Relaxed surfaces of SrFN3 (P-6m2)

Miller indices refer to the conventional cell with roughly a = 4.1 Å, c = 5.4 Å. A slab's termination, or an adsorbate's site, needn't be the most stable one. Unless it was free, the lattice is the bulk crystal's, which may come from another functional.

A (11-23) slab (8 F, 24 N and 8 Sr atoms), relaxed in r2SCAN with the first 16 atoms held:
40
Lattice="7.0596 0 0 3.5298 8.4711 0 0 0 26.9696" pbc="T T F"
N 3.53 7.559 11.369
N 7.06 5.275 11.932
F 1.177 2.588 12.074
Sr 5.883 2.588 12.074
N 3.53 8.372 12.217
N 7.06 6.088 12.78
N 3.53 3.804 13.342
Sr 2.353 1.117 13.485
F 4.706 1.117 13.485
N 7.06 6.901 13.627
N 3.53 4.617 14.19
N 7.06 2.333 14.753
F 4.706 8.117 14.895
Sr 9.413 8.117 14.895
N 3.53 5.43 15.038
N 7.06 3.146 15.601
F 4.625 6.083 7.707
N 6.752 1.08 8.153
Sr 9.692 7.122 8.159
N 6.949 2.02 8.819
F 8.486 5.275 8.847
Sr 6.113 5.508 9.419
N 7.374 7.918 9.367
N 7.149 2.963 9.485
N 3.665 0.396 10.045
F 4.663 3.953 10.422
N 3.562 6.721 10.533
N 3.491 1.33 10.724
Sr 2.355 4.091 10.823
N 3.595 0.663 16.049
F 8.177 6.554 16.273
N 7.059 3.964 16.43
N 3.261 1.692 16.524
Sr 5.782 6.788 16.553
N 2.92 2.7 16.979
N 3.442 8.185 17.365
Sr 2.31 5.038 17.624
F 4.536 5.46 17.947
N 9.816 7.76 18.234
N 9.136 7.284 19.055
